Relaxed structures from a DFT study of interstitial Ti in Ge (Fd-3m)

They can include metastable forms and reference structures, such as a clean host or a free molecule. Learned potentials proposed many of the starting structures, and made any amorphous part.

A periodic cell (Ge256Ti, charge +2, net moment 2 μB), relaxed in HSE06:
257
Lattice="-11.372 11.372 11.372 11.372 -11.372 11.372 11.372 11.372 -11.372" pbc="T T T"
Ge 8.524 8.534 -8.525
Ge 8.528 14.212 -8.528
Ge 12.793 7.12 -7.109
Ge 9.95 9.952 -7.108
Ge 7.107 12.793 -7.107
Ge 8.521 5.691 -5.682
Ge 14.199 5.695 -5.673
Ge 11.37 8.534 -5.681
Ge 8.529 11.372 -5.687
Ge 5.687 14.217 -5.689
Ge 7.103 4.265 -4.264
Ge 12.783 4.273 -4.256
Ge 9.948 7.109 -4.266
Ge 7.108 9.949 -4.269
Ge 5.685 11.372 -2.853
Ge 8.521 2.847 -2.838
Ge 14.199 2.856 -2.834
Ge 5.681 5.684 -2.844
Ge 11.362 5.694 -2.835
Ge 8.527 8.531 -2.846
Ge 1.423 1.422 -1.421
Ge 7.104 1.42 -1.42
Ge 12.793 1.42 -1.408
Ge 18.477 1.422 -1.409
Ge 4.265 4.261 -1.423
Ge 9.948 4.263 -1.42
Ge 15.637 4.263 -1.409
Ge 1.424 7.105 -1.424
Ge 7.112 7.1 -1.428
Ge 12.794 7.108 -1.42
Ge 4.267 9.946 -1.437
Ge 9.961 9.945 -1.433
Ge 7.11 12.792 -1.437
Ge 4.262 15.64 -1.437
Ge 2.843 0.001 0
Ge 8.524 0.004 0.005
Ge 14.214 0 0.01
Ge 19.903 -0.004 0.005
Ge 0.008 2.839 0.009
Ge 5.684 2.842 0
Ge 11.37 2.848 0.005
Ge 17.057 2.843 0.01
Ge 2.84 5.678 -0.005
Ge 8.527 5.683 0.002
Ge 14.21 5.689 0.005
Ge 5.673 8.514 -0.015
Ge 11.374 8.53 0.001
Ge 2.818 11.347 -0.027
Ge 8.552 11.389 -0.023
Ge 5.706 14.236 -0.023
Ge 2.86 17.082 -0.023
Ge 0.001 19.904 0.001
Ge 4.26 12.79 1.344
Ge 1.419 -1.417 1.42
Ge 7.105 -1.418 1.424
Ge 12.791 -1.423 1.427
Ge 18.477 -1.419 1.425
Ge -1.422 1.422 1.424
Ge 4.263 1.421 1.421
Ge 9.95 1.421 1.423
Ge 15.635 1.421 1.428
Ge 1.426 4.263 1.427
Ge 7.108 4.259 1.42
Ge 12.796 4.263 1.425
Ge -1.424 7.105 1.425
Ge 4.267 7.092 1.417
Ge 9.961 7.096 1.416
Ge 1.408 9.938 1.409
Ge 7.18 9.893 1.364
Ge 1.364 15.71 1.364
Ge 2.842 -2.834 2.843
Ge 8.531 -2.839 2.839
Ge 14.215 -2.844 2.844
Ge -0.001 0.001 2.844
Ge 5.685 0.003 2.843
Ge 11.371 0.001 2.844
Ge 17.057 0 2.846
Ge 2.845 2.84 2.845
Ge 8.529 2.842 2.844
Ge 14.214 2.842 2.846
Ge -0.006 5.678 2.841
Ge 5.685 5.676 2.843
Ge 11.376 5.682 2.847
Ge 17.055 5.685 2.844
Ge 2.818 8.502 2.818
Ge -0.027 11.347 2.818
Ge 5.722 11.291 2.762
Ge 2.762 14.252 2.763
Ge 8.552 8.506 2.86
Ge -0.024 17.082 2.86
Ge 7.105 -4.252 4.266
Ge 12.795 -4.265 4.266
Ge 18.476 -4.263 4.263
Ge 4.263 -1.415 4.264
Ge 9.95 -1.42 4.266
Ge 15.635 -1.422 4.265
Ge 1.42 1.421 4.264
Ge 7.107 1.422 4.264
Ge 12.792 1.421 4.265
Ge -1.424 4.261 4.266
Ge 4.266 4.258 4.267
Ge 9.951 4.261 4.263
Ge 15.635 4.264 4.265
Ge 1.416 7.092 4.268
Ge 7.11 7.091 4.263
Ge 12.794 7.108 4.264
Ge -1.438 9.946 4.268
Ge 4.26 9.872 4.261
Ge 9.963 9.95 4.263
Ge 1.343 12.79 4.261
Ti 4.282 12.811 4.282
Ge 7.141 12.814 4.285
Ge -1.438 15.64 4.263
Ge 4.285 15.671 4.285
Ge 8.561 -5.654 5.667
Ge 5.685 -2.833 5.686
Ge 11.38 -2.834 5.682
Ge 17.056 -2.843 5.685
Ge 2.842 0.003 5.686
Ge 8.528 0.001 5.684
Ge 14.216 0.002 5.683
Ge -0.001 2.842 5.685
Ge 5.687 2.84 5.688
Ge 11.371 2.841 5.685
Ge -2.845 5.684 5.682
Ge 2.842 5.676 5.686
Ge 8.533 5.678 5.69
Ge 14.215 5.687 5.685
Ge -0.016 8.514 5.674
Ge 5.706 8.506 5.707
Ge 11.377 8.527 5.691
Ge 2.762 11.291 5.723
Ge -2.854 11.372 5.686
Ge 8.537 11.357 5.699
Ge -5.69 14.217 5.688
Ge -0.024 14.236 5.707
Ge 5.795 14.326 5.797
Ge 12.799 -7.107 7.108
Ge 4.265 -4.252 7.106
Ge 15.637 -4.266 7.104
Ge 9.968 -4.247 7.115
Ge 1.424 -1.418 7.106
Ge 7.107 -1.416 7.108
Ge 12.798 -1.416 7.106
Ge -1.421 1.42 7.105
Ge 4.263 1.422 7.108
Ge 9.948 1.423 7.104
Ge 15.638 1.423 7.101
Ge -4.265 4.265 7.104
Ge 1.419 4.259 7.109
Ge 7.107 4.261 7.108
Ge 12.791 4.266 7.102
Ge -1.429 7.1 7.113
Ge 4.262 7.091 7.111
Ge 9.951 7.106 7.106
Ge -4.27 9.949 7.109
Ge 7.115 9.941 7.116
Ge -7.108 12.793 7.108
Ge -1.438 12.792 7.111
Ge 4.285 12.814 7.142
Ge 7.208 -7.007 7.208
Ge 1.364 9.893 7.181
Ge 11.376 -5.688 8.527
Ge 2.838 -2.839 8.532
Ge 8.527 -2.838 8.527
Ge 14.212 -2.848 8.522
Ge 0.004 0.004 8.525
Ge 5.683 0.001 8.528
Ge 11.366 -0.002 8.521
Ge -2.839 2.847 8.522
Ge 2.843 2.842 8.53
Ge 8.527 2.839 8.528
Ge 14.214 2.843 8.519
Ge -5.683 5.691 8.522
Ge 0.001 5.683 8.528
Ge 5.689 5.678 8.534
Ge 11.373 5.685 8.526
Ge -8.526 8.534 8.525
Ge -2.846 8.531 8.528
Ge 8.536 8.52 8.537
Ge -5.688 11.372 8.53
Ge 5.699 11.356 8.538
Ge -8.528 14.212 8.528
Ge 8.561 -8.548 8.562
Ge 5.666 -5.654 8.561
Ge 2.86 8.506 8.553
Ge -0.024 11.389 8.553
Ge 9.948 -1.418 9.948
Ge 7.103 1.423 9.949
Ge 12.788 1.425 9.935
Ge -1.421 4.263 9.949
Ge 9.943 4.27 9.944
Ge -4.267 7.109 9.949
Ge 12.787 7.119 9.939
Ge 9.968 -7.1 9.968
Ge 7.114 -4.247 9.968
Ge 4.265 -1.42 9.951
Ge 1.422 1.421 9.951
Ge 4.262 4.261 9.952
Ge 1.415 7.096 9.962
Ge 7.105 7.106 9.952
Ge -1.434 9.945 9.962
Ge -7.109 9.952 9.951
Ge 4.262 9.95 9.964
Ge 9.951 9.952 9.952
Ge 8.527 -5.688 11.377
Ge 11.36 -2.854 11.361
Ge 5.681 -2.834 11.381
Ge 2.843 0.001 11.372
Ge 8.521 -0.002 11.367
Ge 0.004 2.848 11.371
Ge 5.684 2.841 11.372
Ge 11.356 2.831 11.357
Ge -2.836 5.694 11.363
Ge 2.846 5.682 11.377
Ge 8.526 5.685 11.374
Ge -5.682 8.534 11.371
Ge 0.001 8.53 11.375
Ge 5.69 8.527 11.377
Ge 7.107 -7.107 12.799
Ge 4.265 -4.265 12.795
Ge 1.426 -1.423 12.792
Ge 7.105 -1.416 12.799
Ge -1.409 1.42 12.794
Ge 4.264 1.421 12.793
Ge 9.934 1.425 12.789
Ge -4.257 4.273 12.784
Ge 1.424 4.263 12.796
Ge 7.102 4.266 12.792
Ge -7.11 7.12 12.794
Ge -1.421 7.108 12.795
Ge 4.263 7.108 12.795
Ge 9.938 7.119 12.788
Ge 2.843 -2.844 14.216
Ge 8.521 -2.848 14.213
Ge 0.009 0 14.215
Ge 5.682 0.002 14.217
Ge 2.846 2.842 14.215
Ge 8.518 2.843 14.215
Ge -2.835 2.856 14.2
Ge -5.673 5.695 14.2
Ge 0.004 5.689 14.211
Ge 5.684 5.687 14.216
Ge 7.103 -4.266 15.638
Ge 4.264 -1.422 15.636
Ge 1.428 1.421 15.636
Ge 7.1 1.423 15.639
Ge -1.41 4.263 15.638
Ge 4.264 4.264 15.636
Ge 5.684 -2.843 17.057
Ge 2.846 0 17.058
Ge 0.009 2.843 17.058
Ge 2.844 5.685 17.056
Ge 4.262 -4.263 18.477
Ge 1.425 -1.419 18.478
Ge -1.41 1.422 18.478
Ge 0.004 -0.004 19.904

A periodic cell (Ge256Ti, charge +1, net moment 3 μB), relaxed in HSE06:
257
Lattice="-11.372 11.372 11.372 11.372 -11.372 11.372 11.372 11.372 -11.372" pbc="T T T"
Ge 11.37 11.362 -8.527
Ge 7.107 7.106 -7.108
Ge 12.794 7.106 -7.108
Ge 9.947 9.945 -7.105
Ge 14.215 5.686 -5.686
Ge 11.373 8.526 -5.688
Ge 8.527 11.37 -5.687
Ge 12.795 4.265 -4.265
Ge 9.954 7.104 -4.268
Ge 7.106 9.949 -4.266
Ge 12.79 9.945 -4.261
Ge 9.945 12.788 -4.259
Ge 7.102 15.634 -4.261
Ge 4.264 18.478 -4.265
Ge 5.687 5.684 -2.853
Ge 8.538 8.532 -2.852
Ge 5.688 11.381 -2.852
Ge 8.53 2.844 -2.844
Ge 14.215 2.845 -2.842
Ge 11.374 5.686 -2.844
Ge 17.055 5.686 -2.844
Ge 14.215 8.526 -2.842
Ge 2.843 14.217 -2.844
Ge 5.683 17.058 -2.842
Ge 2.843 19.898 -2.844
Ge 12.796 1.426 -1.417
Ge 18.477 1.423 -1.42
Ge 4.277 4.251 -1.433
Ge 9.956 4.262 -1.425
Ge 15.636 4.266 -1.421
Ge 7.125 7.093 -1.44
Ge 12.794 7.106 -1.421
Ge 9.952 9.949 -1.42
Ge 4.25 9.969 -1.44
Ge 7.106 12.795 -1.42
Ge 4.263 15.637 -1.421
Ge 1.423 18.479 -1.421
Ge 2.843 5.686 -0.052
Ge 5.742 8.585 -0.057
Ge 8.53 -0.002 0.001
Ge 14.215 0.001 0.003
Ge 5.692 2.837 -0.006
Ge 11.374 2.845 0.002
Ge 17.055 2.843 0
Ge 8.539 5.684 -0.001
Ge 14.215 5.686 0
Ge 11.374 8.529 0
Ge 2.841 11.382 -0.001
Ge 8.538 11.381 -0.003
Ge 0.001 14.218 0.002
Ge 5.686 14.218 0
Ge 2.843 17.058 0
Ge -0.001 19.898 0
Ge 12.795 -1.422 1.422
Ge 18.475 -1.426 1.425
Ge 4.277 1.41 1.408
Ge 9.956 1.418 1.419
Ge 15.636 1.422 1.423
Ge 21.304 1.403 1.435
Ge 1.353 4.196 1.354
Ge 7.119 4.251 1.408
Ge 12.795 4.265 1.422
Ge 18.474 4.265 1.422
Ge 9.955 7.107 1.422
Ge 15.635 7.107 1.422
Ge 4.332 7.175 1.354
Ge 1.408 9.962 1.408
Ge 7.125 9.969 1.436
Ge 4.264 12.798 1.422
Ge 1.422 15.638 1.422
Ge -1.421 18.479 1.423
Ge 4.264 18.478 1.422
Ge 1.421 21.317 1.422
Ge 14.215 -2.844 2.843
Ge 5.687 -0.01 2.841
Ge 11.374 -0.001 2.843
Ge 17.055 -0.001 2.843
Ge 2.842 2.791 2.843
Ge 8.539 2.842 2.841
Ge 14.215 2.843 2.843
Ge 19.89 2.842 2.845
Ge -0.052 5.686 2.843
Ti 2.842 5.686 2.843
Ge 5.738 5.686 2.843
Ge 11.375 5.686 2.843
Ge 17.054 5.686 2.843
Ge 8.539 8.53 2.845
Ge 2.843 8.581 2.843
Ge -0.002 11.382 2.841
Ge 5.687 11.382 2.845
Ge -2.845 14.217 2.843
Ge 2.843 14.218 2.843
Ge 0 17.058 2.843
Ge -2.845 19.898 2.843
Ge 2.843 19.897 2.843
Ge 7.107 -4.265 4.263
Ge 12.794 -4.265 4.263
Ge 4.264 -1.427 4.264
Ge 9.954 -1.426 4.261
Ge 15.635 -1.422 4.264
Ge 1.408 1.41 4.278
Ge 7.125 1.403 4.25
Ge 12.794 1.422 4.263
Ge 18.474 1.418 4.267
Ge 4.332 4.197 4.332
Ge -1.434 4.251 4.278
Ge 9.955 4.265 4.264
Ge 15.635 4.265 4.264
Ge 7.119 7.121 4.278
Ge 12.795 7.107 4.264
Ge 1.353 7.175 4.333
Ge -1.44 9.969 4.251
Ge 4.277 9.962 4.278
Ge 9.956 9.954 4.267
Ge 1.421 12.798 4.264
Ge 7.111 12.799 4.267
Ge -1.421 15.637 4.263
Ge 4.264 15.638 4.264
Ge 5.686 -2.846 5.686
Ge 11.373 -2.845 5.683
Ge 17.058 -2.843 5.683
Ge 2.841 -0.01 5.687
Ge 8.538 -0.009 5.689
Ge 14.215 0.001 5.684
Ge -0.007 2.837 5.692
Ge 5.742 2.786 5.743
Ge 11.374 2.843 5.686
Ge 17.055 2.844 5.685
Ge -2.854 5.684 5.688
Ge 2.842 5.686 5.738
Ge 8.539 5.688 5.687
Ge 14.215 5.686 5.686
Ge 5.692 8.535 5.692
Ge 11.374 8.527 5.684
Ge -0.057 8.586 5.743
Ge -2.852 11.381 5.689
Ge 2.845 11.382 5.687
Ge 8.53 11.373 5.685
Ge -0.001 14.218 5.686
Ge 5.684 14.218 5.685
Ge -2.842 17.058 5.684
Ge 7.103 -7.104 7.104
Ge 4.263 -4.265 7.107
Ge 9.947 -4.262 7.102
Ge 15.636 -4.265 7.103
Ge 7.106 -1.423 7.106
Ge 12.79 -1.418 7.102
Ge 4.25 1.403 7.126
Ge 9.952 1.423 7.106
Ge 15.633 1.425 7.104
Ge 1.408 4.251 7.119
Ge 7.126 4.279 7.126
Ge 12.794 4.266 7.107
Ge -1.44 7.093 7.126
Ge 4.277 7.121 7.119
Ge 9.956 7.11 7.111
Ge -4.267 9.949 7.106
Ge 1.435 9.969 7.126
Ge 7.113 9.956 7.113
Ge -1.421 12.795 7.106
Ge 4.267 12.799 7.111
Ge -4.261 15.634 7.102
Ge 11.37 -5.684 8.519
Ge 8.527 -2.844 8.527
Ge 14.213 -2.842 8.519
Ge 0.001 -0.002 8.531
Ge 5.689 -0.009 8.538
Ge 11.373 0.001 8.528
Ge -2.845 2.844 8.531
Ge 2.841 2.842 8.539
Ge 8.538 2.84 8.538
Ge -0.002 5.684 8.54
Ge 5.687 5.688 8.539
Ge 11.374 5.686 8.53
Ge -2.852 8.532 8.538
Ge 2.844 8.53 8.539
Ge 8.53 8.528 8.531
Ge -5.687 11.37 8.527
Ge -0.003 11.381 8.538
Ge 5.685 11.374 8.531
Ge 11.369 11.363 8.52
Ge 8.52 14.212 8.52
Ge 9.932 -7.094 9.932
Ge 7.102 -4.262 9.947
Ge 12.78 -4.251 9.939
Ge 9.945 -1.416 9.945
Ge 12.79 1.427 9.947
Ge -7.105 9.945 9.947
Ge -4.259 12.788 9.945
Ge 4.261 -1.426 9.954
Ge 1.418 1.418 9.956
Ge 7.106 1.423 9.952
Ge -1.425 4.262 9.956
Ge 4.264 4.265 9.955
Ge 9.954 4.268 9.954
Ge -4.269 7.104 9.955
Ge 1.421 7.107 9.956
Ge 7.111 7.11 9.956
Ge -1.421 9.949 9.952
Ge 9.951 9.949 9.952
Ge 4.267 9.954 9.956
Ge 11.315 -8.586 11.315
Ge 8.518 -5.684 11.371
Ge 5.683 -2.844 11.373
Ge 11.366 -2.837 11.366
Ge 2.843 -0.001 11.374
Ge 8.527 0.002 11.373
Ge 0.001 2.844 11.375
Ge 5.686 2.843 11.375
Ge -2.845 5.686 11.374
Ge 2.843 5.686 11.376
Ge 8.53 5.686 11.374
Ge -5.688 8.526 11.374
Ge -0.001 8.529 11.375
Ge 5.684 8.527 11.375
Ge -8.527 11.362 11.371
Ge 8.52 11.363 11.369
Ge 9.939 -4.251 12.78
Ge 1.422 -1.422 12.795
Ge 7.102 -1.418 12.791
Ge -1.418 1.425 12.797
Ge 4.263 1.422 12.794
Ge 9.947 1.427 12.791
Ge -4.265 4.265 12.795
Ge 1.422 4.265 12.795
Ge 7.107 4.266 12.794
Ge -1.421 7.106 12.794
Ge 4.264 7.107 12.795
Ge -4.261 9.945 12.791
Ge 2.843 -2.844 14.215
Ge 8.518 -2.842 14.213
Ge 0.002 0.001 14.215
Ge 5.683 0.001 14.215
Ge -2.842 2.845 14.215
Ge 2.843 2.843 14.215
Ge -5.687 5.686 14.215
Ge 0 5.686 14.215
Ge 5.685 5.686 14.215
Ge -2.842 8.526 14.215
Ge 7.102 -4.265 15.636
Ge 4.264 -1.422 15.635
Ge 1.423 1.422 15.636
Ge 7.103 1.425 15.633
Ge -1.421 4.266 15.636
Ge 4.264 4.265 15.635
Ge 5.683 -2.843 17.058
Ge 2.843 -0.001 17.056
Ge 0 2.843 17.055
Ge 5.684 2.844 17.055
Ge -2.844 5.686 17.056
Ge 2.843 5.686 17.055
Ge 1.424 -1.426 18.475
Ge -1.421 1.423 18.478
Ge 4.267 1.418 18.474
Ge 1.421 4.265 18.474
Ge 2.845 2.842 19.891
Ge 1.435 1.403 21.304

A periodic cell (Ge256Ti, charge +2, net moment 2 μB), relaxed in r2SCAN:
257
Lattice="-11.352 11.352 11.352 11.352 -11.352 11.352 11.352 11.352 -11.352" pbc="T T T"
Ge 8.51 8.518 -8.51
Ge 8.512 14.187 -8.513
Ge 12.769 7.108 -7.096
Ge 9.933 9.934 -7.095
Ge 7.094 12.77 -7.094
Ge 8.504 5.682 -5.672
Ge 14.174 5.685 -5.662
Ge 11.349 8.519 -5.67
Ge 8.514 11.352 -5.677
Ge 5.677 14.192 -5.679
Ge 7.09 4.259 -4.255
Ge 9.93 7.097 -4.258
Ge 7.095 9.932 -4.262
Ge 12.76 4.265 -4.249
Ge 8.504 2.842 -2.832
Ge 14.174 2.851 -2.83
Ge 5.67 5.676 -2.838
Ge 11.341 5.684 -2.83
Ge 8.511 8.516 -2.84
Ge 5.675 11.352 -2.848
Ge 1.42 1.42 -1.419
Ge 7.09 1.418 -1.417
Ge 12.77 1.418 -1.406
Ge 18.445 1.419 -1.406
Ge 4.257 4.252 -1.421
Ge 9.93 4.256 -1.417
Ge 15.608 4.256 -1.406
Ge 1.421 7.093 -1.421
Ge 7.099 7.09 -1.424
Ge 12.77 7.096 -1.418
Ge 4.259 9.927 -1.435
Ge 9.942 9.928 -1.429
Ge 7.098 12.77 -1.436
Ge 4.255 15.613 -1.436
Ge 2.838 0 0
Ge 8.51 0.004 0.004
Ge 14.189 0 0.009
Ge 19.868 -0.005 0.005
Ge 0.008 2.833 0.009
Ge 5.673 2.837 0.001
Ge 11.35 2.844 0.005
Ge 17.026 2.837 0.01
Ge 2.834 5.667 -0.006
Ge 8.511 5.674 0.002
Ge 14.184 5.679 0.005
Ge 5.663 8.501 -0.012
Ge 11.353 8.516 0.002
Ge 2.811 11.326 -0.029
Ge 8.534 11.369 -0.021
Ge 5.696 14.211 -0.025
Ge 2.854 17.049 -0.021
Ge 0.001 19.868 0.002
Ge 4.252 12.767 1.332
Ge 1.416 -1.414 1.418
Ge 7.093 -1.415 1.421
Ge 12.769 -1.42 1.424
Ge 18.445 -1.417 1.423
Ge -1.42 1.419 1.421
Ge 4.255 1.419 1.419
Ge 9.933 1.419 1.42
Ge 15.607 1.419 1.426
Ge 1.423 4.255 1.424
Ge 7.095 4.252 1.418
Ge 12.772 4.256 1.423
Ge -1.422 7.093 1.422
Ge 4.259 7.079 1.413
Ge 9.942 7.085 1.414
Ge 1.405 9.92 1.407
Ge 7.161 9.883 1.369
Ge 1.368 15.676 1.369
Ge 2.837 -2.829 2.838
Ge 8.516 -2.833 2.833
Ge 14.19 -2.838 2.838
Ge -0.002 0 2.839
Ge 5.674 0.003 2.838
Ge 11.351 0.001 2.838
Ge 17.026 0 2.841
Ge 2.839 2.835 2.841
Ge 8.514 2.837 2.838
Ge 14.188 2.837 2.841
Ge -0.007 5.667 2.836
Ge 5.675 5.666 2.838
Ge 11.355 5.673 2.842
Ge 17.024 5.675 2.839
Ge 2.811 8.484 2.812
Ge -0.031 11.326 2.812
Ge 5.701 11.276 2.762
Ge 2.761 14.216 2.762
Ge 8.535 8.493 2.856
Ge -0.022 17.05 2.856
Ge 12.772 -4.257 4.258
Ge 18.442 -4.255 4.256
Ge 7.093 -4.244 4.258
Ge 4.255 -1.412 4.257
Ge 9.932 -1.417 4.258
Ge 15.607 -1.42 4.257
Ge 1.417 1.419 4.256
Ge 7.094 1.42 4.256
Ge 12.769 1.418 4.257
Ge -1.422 4.252 4.258
Ge 4.258 4.251 4.259
Ge 9.934 4.253 4.256
Ge 15.607 4.257 4.258
Ge 1.412 7.079 4.26
Ge 7.098 7.078 4.256
Ge 12.771 7.096 4.257
Ge 4.251 9.846 4.253
Ge -1.436 9.927 4.26
Ge 9.945 9.933 4.256
Ge 1.331 12.766 4.253
Ti 4.275 12.79 4.277
Ge 7.131 12.793 4.279
Ge -1.437 15.613 4.256
Ge 4.278 15.647 4.279
Ge 8.545 -5.644 5.657
Ge 5.674 -2.828 5.675
Ge 11.36 -2.829 5.671
Ge 17.025 -2.837 5.675
Ge 2.836 0.003 5.676
Ge 8.512 0.001 5.673
Ge 14.191 0.002 5.673
Ge -0.001 2.837 5.675
Ge 5.677 2.835 5.678
Ge 11.351 2.836 5.675
Ge -2.839 5.676 5.672
Ge 2.837 5.666 5.676
Ge 8.519 5.667 5.68
Ge 14.189 5.677 5.675
Ge -0.014 8.501 5.664
Ge 5.696 8.489 5.697
Ge 11.356 8.512 5.682
Ge 2.759 11.275 5.701
Ge 8.522 11.337 5.689
Ge -2.849 11.352 5.676
Ge -5.68 14.192 5.678
Ge -0.027 14.211 5.697
Ge 5.783 14.298 5.782
Ge 12.776 -7.095 7.095
Ge 15.609 -4.259 7.091
Ge 4.256 -4.244 7.094
Ge 9.95 -4.239 7.103
Ge 1.42 -1.415 7.094
Ge 7.094 -1.413 7.095
Ge 12.775 -1.414 7.093
Ge -1.418 1.418 7.092
Ge 4.255 1.42 7.095
Ge 9.93 1.42 7.091
Ge 15.61 1.421 7.089
Ge -4.257 4.258 7.091
Ge 1.417 4.252 7.096
Ge 7.095 4.253 7.097
Ge 12.769 4.258 7.09
Ge -1.425 7.09 7.1
Ge 4.255 7.078 7.099
Ge 9.934 7.093 7.094
Ge -4.263 9.932 7.096
Ge 7.102 9.923 7.103
Ge -7.095 12.77 7.095
Ge -1.437 12.77 7.099
Ge 4.278 12.793 7.13
Ge 7.193 -6.996 7.194
Ge 1.367 9.882 7.163
Ge 8.545 -8.534 8.546
Ge 11.356 -5.678 8.512
Ge 5.655 -5.644 8.546
Ge 2.832 -2.833 8.517
Ge 8.511 -2.833 8.512
Ge 14.186 -2.844 8.505
Ge 0.003 0.004 8.511
Ge 5.672 0.001 8.513
Ge 11.345 -0.003 8.505
Ge -2.833 2.842 8.506
Ge 2.837 2.837 8.515
Ge 8.513 2.833 8.514
Ge 14.189 2.838 8.504
Ge -5.673 5.682 8.506
Ge 0.001 5.674 8.512
Ge 5.679 5.667 8.52
Ge 11.353 5.674 8.512
Ge -8.511 8.518 8.511
Ge -2.841 8.516 8.512
Ge 2.855 8.493 8.536
Ge 8.521 8.504 8.522
Ge 5.688 11.337 8.522
Ge -5.678 11.352 8.515
Ge -0.022 11.37 8.536
Ge -8.514 14.187 8.513
Ge 4.256 -1.417 9.933
Ge 9.929 -1.416 9.931
Ge 1.419 1.419 9.934
Ge 7.089 1.42 9.931
Ge 12.764 1.422 9.917
Ge -1.418 4.256 9.931
Ge 4.254 4.253 9.935
Ge 9.927 4.262 9.928
Ge -4.259 7.097 9.931
Ge 1.413 7.085 9.943
Ge 7.093 7.093 9.935
Ge 12.765 7.105 9.923
Ge -7.096 9.934 9.934
Ge -1.43 9.928 9.943
Ge 4.255 9.933 9.946
Ge 9.933 9.933 9.934
Ge 9.95 -7.087 9.951
Ge 7.101 -4.239 9.951
Ge 11.34 -2.849 11.341
Ge 8.504 -0.003 11.346
Ge 11.338 2.826 11.339
Ge -2.831 5.684 11.343
Ge 8.511 -5.678 11.357
Ge 5.67 -2.829 11.361
Ge 2.837 0.001 11.352
Ge 0.004 2.844 11.351
Ge 5.674 2.836 11.353
Ge 2.841 5.673 11.356
Ge 8.511 5.674 11.354
Ge -5.671 8.519 11.351
Ge 0.001 8.516 11.354
Ge 5.681 8.513 11.357
Ge 7.094 -7.095 12.777
Ge 4.256 -4.257 12.773
Ge 1.422 -1.42 12.77
Ge 7.092 -1.414 12.776
Ge -1.407 1.418 12.771
Ge 4.256 1.418 12.771
Ge 9.915 1.422 12.765
Ge -4.25 4.265 12.761
Ge 1.422 4.256 12.773
Ge 7.089 4.258 12.77
Ge -7.097 7.108 12.771
Ge -1.419 7.096 12.771
Ge 4.256 7.096 12.772
Ge 9.922 7.105 12.766
Ge 2.837 -2.839 14.191
Ge 8.504 -2.844 14.188
Ge 0.008 0 14.19
Ge 5.672 0.002 14.193
Ge 2.84 2.837 14.19
Ge 8.503 2.838 14.19
Ge -2.83 2.851 14.175
Ge -5.664 5.685 14.175
Ge 0.004 5.679 14.185
Ge 5.674 5.677 14.19
Ge 7.089 -4.259 15.61
Ge 4.256 -1.42 15.608
Ge 1.425 1.418 15.609
Ge 7.088 1.421 15.611
Ge -1.407 4.256 15.61
Ge 4.257 4.257 15.608
Ge 5.674 -2.837 17.026
Ge 2.84 -0.001 17.028
Ge 0.008 2.837 17.027
Ge 2.838 5.675 17.025
Ge 4.255 -4.255 18.444
Ge 1.422 -1.417 18.446
Ge -1.407 1.419 18.446
Ge 0.004 -0.005 19.869
